Relaxed structures from a DFT study of the (22-41)[1-100] symmetric tilt grain boundary in hcp Zr

They can include metastable forms and reference structures, such as a clean host or a free molecule. Learned potentials proposed many of the starting structures, and made any amorphous part.

One form of the boundary (Zr64), relaxed in r2SCAN:
64
Lattice="5.6207 0 0 -2.8103 10.4349 0 0 0 25.7351" pbc="T T T"
Zr 1.453 8.28 0.355
Zr 3.442 5.75 0.567
Zr 1.474 3.14 0.849
Zr 3.191 0.549 1.445
Zr -1.382 8.561 2.061
Zr 0.677 5.986 2.188
Zr 4.281 3.308 2.276
Zr 0.113 0.817 3.161
Zr 3.698 5.985 3.638
Zr 1.409 3.576 3.869
Zr 1.438 8.641 3.859
Zr 2.754 0.811 4.584
Zr 4.225 3.328 5.312
Zr -1.357 8.48 5.508
Zr 1.995 6.004 5.671
Zr 5.278 0.54 6.268
Zr 1.4 3.061 6.839
Zr -0.644 5.729 7.065
Zr 1.349 8.307 7.386
Zr 2.387 0.328 7.859
Zr 4.19 2.882 8.395
Zr 2.206 5.453 8.713
Zr -1.474 8.03 8.911
Zr 5.176 0.119 9.5
Zr 1.37 2.631 10.003
Zr -0.587 5.219 10.262
Zr 1.356 7.792 10.582
Zr -0.456 10.306 11.083
Zr 4.165 2.391 11.592
Zr 2.214 4.959 11.88
Zr -1.454 7.551 12.115
Zr 2.387 10.074 12.726
Zr 1.358 2.155 13.223
Zr -0.632 4.685 13.434
Zr 1.336 7.295 13.716
Zr -0.38 9.886 14.313
Zr 4.193 1.874 14.928
Zr 2.134 4.449 15.056
Zr -1.471 7.127 15.144
Zr 2.697 9.617 16.028
Zr -0.888 4.45 16.506
Zr 1.372 1.794 16.727
Zr 1.401 6.859 16.737
Zr 0.057 9.624 17.452
Zr -1.415 7.107 18.179
Zr 4.167 1.955 18.375
Zr 0.815 4.431 18.539
Zr -2.468 9.895 19.136
Zr 1.41 7.374 19.706
Zr 3.454 4.706 19.932
Zr 1.461 2.128 20.254
Zr 0.423 10.107 20.726
Zr -1.38 7.553 21.262
Zr 0.605 4.982 21.581
Zr 4.284 2.405 21.779
Zr -2.366 10.316 22.368
Zr 1.441 7.804 22.871
Zr 3.397 5.216 23.13
Zr 1.454 2.643 23.45
Zr 3.266 0.129 23.951
Zr -1.354 8.044 24.46
Zr 0.596 5.476 24.748
Zr 4.265 2.884 24.982
Zr 0.424 0.361 25.593

One form of the boundary (Zr68), relaxed in r2SCAN:
68
Lattice="5.6207 0 0 -2.8103 10.4349 0 0 0 27.4377" pbc="T T T"
Zr 3.249 6.744 0.196
Zr -0.474 4.228 0.521
Zr 3.252 1.655 0.904
Zr 2.303 9.487 1.191
Zr 0.395 6.989 1.856
Zr 2.371 4.524 2.149
Zr 0.425 1.983 2.465
Zr -0.63 9.729 2.719
Zr 3.095 7.248 3.657
Zr -0.41 4.832 3.902
Zr 3.229 2.261 3.975
Zr 2.11 10.062 4.092
Zr 0.335 2.296 5.563
Zr 2.333 4.914 5.563
Zr 0.231 7.475 5.563
Zr -0.664 10.316 5.563
Zr 2.11 10.062 7.035
Zr 3.229 2.261 7.152
Zr -0.41 4.832 7.225
Zr 3.095 7.248 7.47
Zr -0.63 9.729 8.408
Zr 0.425 1.983 8.661
Zr 2.371 4.524 8.978
Zr 0.395 6.989 9.271
Zr 2.303 9.487 9.936
Zr 3.252 1.655 10.222
Zr -0.474 4.228 10.606
Zr 3.249 6.744 10.931
Zr -0.483 9.248 11.497
Zr 0.463 1.434 11.786
Zr 2.364 3.965 12.251
Zr 0.447 6.469 12.595
Zr 2.347 9.001 13.06
Zr 3.294 1.187 13.349
Zr -0.438 3.691 13.915
Zr 3.284 6.207 14.24
Zr -0.442 8.78 14.623
Zr 0.507 0.948 14.91
Zr 2.416 3.446 15.575
Zr 0.44 5.911 15.867
Zr 2.385 8.452 16.184
Zr 3.44 0.705 16.437
Zr -0.285 3.187 17.376
Zr 3.22 5.603 17.621
Zr -0.418 8.174 17.694
Zr 0.7 0.373 17.811
Zr 3.475 0.119 19.282
Zr 2.579 2.96 19.282
Zr 0.478 5.521 19.282
Zr 2.475 8.139 19.282
Zr 0.7 0.373 20.754
Zr 3.22 5.603 20.944
Zr -0.418 8.174 20.87
Zr -0.285 3.187 21.188
Zr 3.44 0.705 22.127
Zr 2.385 8.452 22.38
Zr 0.44 5.911 22.697
Zr 2.416 3.446 22.99
Zr 0.507 0.948 23.654
Zr -0.442 8.78 23.941
Zr 3.284 6.207 24.324
Zr -0.438 3.691 24.65
Zr 3.294 1.187 25.216
Zr 2.347 9.001 25.505
Zr 0.447 6.469 25.97
Zr 2.364 3.965 26.314
Zr 0.463 1.434 26.779
Zr -0.483 9.248 27.068

One form of the boundary (Zr64), relaxed in r2SCAN:
64
Lattice="5.6207 0 0 -2.8103 10.4349 0 0 0 25.7347" pbc="T T T"
Zr 1.474 8.04 0.374
Zr 3.417 5.463 0.573
Zr 1.433 2.891 0.892
Zr 3.233 0.337 1.432
Zr -1.35 8.317 1.907
Zr 0.646 5.741 2.22
Zr 4.223 3.071 2.442
Zr 0.337 0.551 3.024
Zr 3.629 6.004 3.617
Zr 1.362 8.487 3.783
Zr 1.398 3.339 3.969
Zr 2.863 0.817 4.7
Zr 4.211 3.569 5.415
Zr -1.437 8.638 5.429
Zr 1.923 5.987 5.65
Zr -0.122 0.808 6.132
Zr 1.344 3.3 7.005
Zr -0.678 5.979 7.099
Zr 1.383 8.553 7.232
Zr 2.428 0.541 7.842
Zr 4.148 3.13 8.436
Zr 2.178 5.739 8.72
Zr -1.454 8.272 8.933
Zr 5.196 0.352 9.433
Zr 1.356 2.875 10.038
Zr -0.597 5.466 10.274
Zr 1.354 8.035 10.563
Zr 2.353 0.12 11.072
Zr 4.166 2.633 11.574
Zr 2.222 5.206 11.893
Zr -1.441 7.794 12.15
Zr 2.365 10.306 12.657
Zr 1.336 2.395 13.242
Zr -0.606 4.972 13.441
Zr 1.377 7.544 13.759
Zr -0.423 10.098 14.299
Zr 4.161 2.118 14.774
Zr 2.164 4.694 15.088
Zr -1.413 7.364 15.309
Zr 2.473 9.884 15.891
Zr -0.819 4.43 16.484
Zr 1.449 1.948 16.65
Zr 1.412 7.096 16.837
Zr -0.052 9.618 17.567
Zr 4.248 1.797 18.296
Zr -1.401 6.865 18.283
Zr 0.888 4.448 18.517
Zr 2.932 9.626 18.999
Zr 1.466 7.135 19.872
Zr 3.488 4.456 19.966
Zr 1.427 1.881 20.099
Zr 0.382 9.894 20.71
Zr -1.338 7.305 21.303
Zr 0.632 4.696 21.588
Zr 4.264 2.163 21.8
Zr -2.385 10.083 22.3
Zr 1.454 7.56 22.906
Zr 3.407 4.969 23.141
Zr 1.457 2.4 23.43
Zr 0.457 10.315 23.94
Zr -1.355 7.802 24.441
Zr 0.589 5.228 24.76
Zr 4.252 2.641 25.017
Zr 0.445 0.129 25.525

One form of the boundary (Zr132), relaxed in r2SCAN:
132
Lattice="11.2413 0 0 -2.8103 10.4349 0 0 0 26.6294" pbc="T T T"
Zr 3.035 7.017 0.402
Zr 8.641 7.057 0.442
Zr -0.722 4.517 0.751
Zr 4.932 4.518 0.849
Zr 3.082 1.841 0.981
Zr 8.66 1.819 1.005
Zr 2.11 9.746 1.44
Zr 7.63 9.764 1.462
Zr 0.182 7.348 2.131
Zr 7.773 4.742 2.249
Zr 2.126 4.769 2.238
Zr 5.774 7.321 2.255
Zr 0.268 2.177 2.4
Zr 5.935 2.101 2.495
Zr -1.089 10.097 3.127
Zr 4.543 9.973 3.466
Zr 3.228 2.546 3.912
Zr 8.947 2.573 3.912
Zr 2.983 7.36 3.86
Zr 8.618 7.442 3.883
Zr -0.366 4.983 4.037
Zr 5.245 4.828 4.095
Zr 1.582 10.226 4.336
Zr 7.247 10.211 4.513
Zr 0.559 2.338 5.394
Zr 6.304 2.042 5.469
Zr 5.882 7.378 5.631
Zr 0.284 7.482 5.605
Zr 2.378 4.792 5.807
Zr 7.995 4.765 5.778
Zr -1.611 9.921 6.096
Zr 2.896 9.473 6.488
Zr 3.497 1.817 6.88
Zr 9.111 1.868 6.908
Zr 5.298 4.441 7.257
Zr -0.431 4.566 7.253
Zr 8.82 7.19 7.307
Zr 3.469 6.947 7.691
Zr 5.518 9.468 7.975
Zr -0.068 9.362 8.207
Zr 0.669 1.705 8.402
Zr 6.326 1.655 8.505
Zr 2.529 4.134 8.895
Zr 8.188 4.2 8.875
Zr 0.719 6.693 9.209
Zr 6.325 6.722 9.161
Zr 8.233 9.321 9.486
Zr 2.661 9.269 9.65
Zr 9.121 1.391 10.043
Zr 3.516 1.423 10.094
Zr -0.26 3.909 10.519
Zr 5.384 3.926 10.508
Zr 9.145 6.526 10.681
Zr 3.497 6.431 10.841
Zr -0.169 9.023 11.219
Zr 5.433 9.019 11.151
Zr 0.737 1.118 11.618
Zr 6.35 1.127 11.674
Zr 8.19 3.7 12.122
Zr 2.554 3.664 12.194
Zr 0.64 6.197 12.435
Zr 6.283 6.227 12.419
Zr 8.213 8.727 12.696
Zr 2.6 8.702 12.752
Zr 9.208 0.895 13.21
Zr 3.598 0.906 13.274
Zr 5.396 3.418 13.717
Zr -0.21 3.378 13.757
Zr 9.153 5.918 14.066
Zr 3.499 5.917 14.164
Zr -0.229 8.616 14.32
Zr 5.349 8.594 14.296
Zr 0.801 0.671 14.776
Zr 6.321 0.689 14.755
Zr 8.249 3.086 15.446
Zr 2.657 3.114 15.569
Zr 0.658 5.693 15.563
Zr 6.305 5.666 15.553
Zr 8.163 8.258 15.715
Zr 2.496 8.334 15.809
Zr 9.52 0.338 16.442
Zr 3.888 0.462 16.78
Zr -0.187 2.993 17.198
Zr 5.448 3.075 17.174
Zr -0.516 7.862 17.227
Zr 5.203 7.889 17.226
Zr 8.797 5.452 17.352
Zr 3.186 5.607 17.41
Zr 6.849 0.209 17.65
Zr 1.184 0.224 17.828
Zr 7.872 8.097 18.709
Zr 2.127 8.393 18.783
Zr 8.147 2.953 18.919
Zr 2.549 3.057 18.945
Zr 6.053 5.643 19.122
Zr 0.436 5.67 19.092
Zr 10.042 0.514 19.411
Zr 5.535 0.962 19.802
Zr -0.68 8.567 20.222
Zr 4.934 8.618 20.195
Zr -0.389 3.245 20.622
Zr 8.862 5.869 20.568
Zr 3.133 5.994 20.571
Zr 4.962 3.488 21.006
Zr 2.913 0.967 21.289
Zr 8.499 1.072 21.522
Zr 7.762 8.73 21.717
Zr 2.105 8.78 21.819
Zr 0.243 6.235 22.189
Zr 5.902 6.301 22.21
Zr 2.106 3.713 22.475
Zr 7.712 3.742 22.524
Zr 0.198 1.114 22.801
Zr 5.77 1.166 22.964
Zr -0.69 9.044 23.358
Zr 4.915 9.012 23.409
Zr 3.047 6.509 23.823
Zr 8.691 6.526 23.833
Zr -0.714 3.909 23.996
Zr 4.934 4.004 24.156
Zr 2.998 1.416 24.466
Zr 8.6 1.412 24.534
Zr 7.694 9.317 24.932
Zr 2.081 9.308 24.989
Zr 0.241 6.735 25.437
Zr 5.877 6.771 25.508
Zr 2.148 4.208 25.734
Zr 7.791 4.238 25.75
Zr 0.218 1.708 26.01
Zr 5.831 1.733 26.067
Zr -0.777 9.54 26.525
Zr 4.833 9.529 26.589

One form of the boundary (Zr62), relaxed in r2SCAN:
62
Lattice="5.6207 0 0 -2.8103 10.4349 0 0 0 24.9815" pbc="T T T"
Zr 2.032 8.841 0.239
Zr -1.591 6.293 0.576
Zr 2.126 3.781 1.101
Zr 3.952 1.284 1.492
Zr -0.697 9.064 1.875
Zr 1.235 6.547 2.215
Zr -0.654 4.053 2.806
Zr 1.151 1.449 3.076
Zr 2.094 9.39 3.389
Zr -1.584 6.783 3.841
Zr 2.127 4.242 4.241
Zr 3.883 1.72 4.694
Zr -0.725 9.515 5.072
Zr 1.465 6.808 5.38
Zr 0.975 2.11 6.108
Zr -1.166 4.849 6.276
Zr 2.081 9.82 6.46
Zr 0.135 7.605 7.569
Zr 3.895 2.279 7.805
Zr 1.546 4.733 8.014
Zr -0.877 10.423 7.99
Zr 3.063 7.364 8.501
Zr 1.725 9.938 9.424
Zr 0.704 2.13 9.665
Zr -1.273 4.738 9.696
Zr 0.694 7.13 10.494
Zr -1.141 9.589 10.864
Zr 3.49 1.897 11.025
Zr 1.587 4.414 11.465
Zr 3.419 6.898 12.011
Zr 1.666 9.56 12.464
Zr 0.778 1.594 12.73
Zr 4.402 4.142 13.067
Zr 0.684 6.654 13.591
Zr -1.142 9.151 13.983
Zr 3.507 1.37 14.366
Zr 1.576 3.888 14.706
Zr 3.464 6.382 15.296
Zr 1.66 8.986 15.567
Zr 0.716 1.044 15.88
Zr 4.394 3.652 16.332
Zr 0.683 6.193 16.732
Zr -1.073 8.715 17.185
Zr 3.536 0.92 17.563
Zr 1.345 3.627 17.871
Zr 1.836 8.325 18.599
Zr 3.976 5.586 18.767
Zr 0.729 0.615 18.95
Zr 2.676 2.83 20.06
Zr -1.085 8.156 20.296
Zr 3.688 0.012 20.481
Zr 1.264 5.702 20.505
Zr -0.253 3.071 20.991
Zr 1.085 0.497 21.915
Zr 4.084 5.697 22.187
Zr 2.106 8.305 22.155
Zr 2.116 3.305 22.985
Zr 3.951 0.846 23.355
Zr -0.679 8.538 23.515
Zr 1.223 6.021 23.956
Zr -0.608 3.537 24.502
Zr 1.144 0.875 24.955

The cleaved cell (Zr62, net moment 0.2 μB), relaxed in r2SCAN:
62
Lattice="5.6207 0 0 -2.8103 10.4349 0 0 0 37.9815" pbc="T T F"
Zr -1.402 8.164 7.15
Zr 1.598 6.593 7.385
Zr 2.262 3.103 7.482
Zr 1.705 9.587 7.834
Zr 4.174 5.224 8.202
Zr -0.399 2.241 8.463
Zr 1.715 0.327 9.089
Zr 0.105 7.992 9.608
Zr 1.121 5.028 9.922
Zr 2.96 7.598 10.079
Zr 3.275 3.035 10.292
Zr 4.412 0.062 10.862
Zr 0.522 2.464 11.491
Zr -1.205 5.306 11.914
Zr -1.199 10.032 12.327
Zr 0.858 7.652 12.399
Zr 3.469 2.303 13.157
Zr 1.651 4.837 13.237
Zr 3.492 7.461 13.925
Zr 1.664 10.031 14.152
Zr 0.73 2.071 14.63
Zr -1.208 4.653 14.99
Zr 0.745 7.143 15.417
Zr -1.096 9.742 15.703
Zr 3.558 1.841 16.293
Zr 1.623 4.391 16.552
Zr 3.606 6.91 17.082
Zr 1.7 9.463 17.324
Zr 0.771 1.529 17.782
Zr 4.461 4.123 18.221
Zr 0.806 6.711 18.647
Zr -1.063 9.245 18.965
Zr 3.692 1.329 19.507
Zr 1.513 3.878 19.632
Zr 3.69 6.351 20.293
Zr 1.85 8.988 20.569
Zr 0.933 1.092 21.083
Zr 3.234 3.592 21.736
Zr 0.977 6.027 21.873
Zr -0.933 8.659 22.056
Zr 3.781 0.716 22.713
Zr 0.214 3.266 23.259
Zr 3.928 5.925 23.629
Zr 1.818 8.361 23.763
Zr 1.02 0.385 24.237
Zr 2.953 3.025 24.8
Zr 1.182 5.565 25.171
Zr -0.712 8.144 25.54
Zr 3.924 0.273 25.891
Zr 0.2 2.782 26.34
Zr 4.047 5.349 26.783
Zr 2.106 7.914 26.996
Zr 1.23 0.055 27.434
Zr 2.859 2.518 28.08
Zr 1.271 5.168 28.391
Zr -0.63 7.852 28.67
Zr 1.429 10.244 29.01
Zr -0.015 2.493 29.526
Zr -1.294 5.299 29.998
Zr 2.045 7.531 30.131
Zr 1.602 0.156 30.396
Zr 2.366 3.463 30.832

The cleaved cell (Zr62, net moment 2.4 μB), relaxed in r2SCAN:
62
Lattice="5.6207 0 0 -2.8103 10.4349 0 0 0 37.9815" pbc="T T F"
Zr 4.398 0.165 7.008
Zr 0.813 2.509 7.352
Zr 4.22 5.107 7.706
Zr 0.891 7.594 8.001
Zr -1.099 10.141 8.325
Zr 3.427 2.331 8.84
Zr 1.612 4.847 9.205
Zr 3.512 7.404 9.571
Zr 1.612 9.934 9.937
Zr 0.694 2.004 10.352
Zr -1.215 4.612 10.774
Zr 0.72 7.168 11.144
Zr -1.176 9.686 11.561
Zr 3.517 1.82 11.985
Zr 1.584 4.347 12.335
Zr 3.508 6.891 12.766
Zr 1.647 9.454 13.144
Zr 0.711 1.56 13.549
Zr 4.387 4.136 13.999
Zr 0.734 6.637 14.364
Zr -1.163 9.144 14.74
Zr 3.529 1.301 15.17
Zr 1.575 3.832 15.553
Zr 3.466 6.362 16.113
Zr 1.663 8.957 16.344
Zr 0.737 1.014 16.72
Zr 4.373 3.593 17.201
Zr 0.678 6.154 17.505
Zr -1.074 8.68 17.97
Zr 3.537 0.846 18.384
Zr 1.346 3.62 18.714
Zr 1.836 8.281 19.387
Zr 3.999 5.576 19.589
Zr 0.728 0.587 19.763
Zr 2.694 2.805 20.873
Zr -1.081 8.152 21.093
Zr 1.282 5.686 21.333
Zr 0.903 10.41 21.299
Zr -0.238 3.066 21.793
Zr 1.119 0.493 22.736
Zr -1.508 5.691 23.009
Zr 2.138 8.282 22.975
Zr 2.113 3.316 23.799
Zr 4.003 0.855 24.157
Zr -0.639 8.548 24.331
Zr 1.212 6.015 24.803
Zr -0.612 3.52 25.321
Zr 1.227 0.879 25.808
Zr 2.078 8.844 26.026
Zr -1.61 6.296 26.338
Zr 2.151 3.756 26.928
Zr 4.039 1.222 27.323
Zr -0.662 8.989 27.687
Zr 1.239 6.506 28.032
Zr -0.664 4.018 28.473
Zr 1.228 1.432 28.882
Zr 2.219 9.35 29.173
Zr -1.714 6.716 29.662
Zr 1.94 4.195 30.055
Zr 4.24 1.702 30.359
Zr -0.796 9.495 30.682
Zr 1.233 7.166 30.973
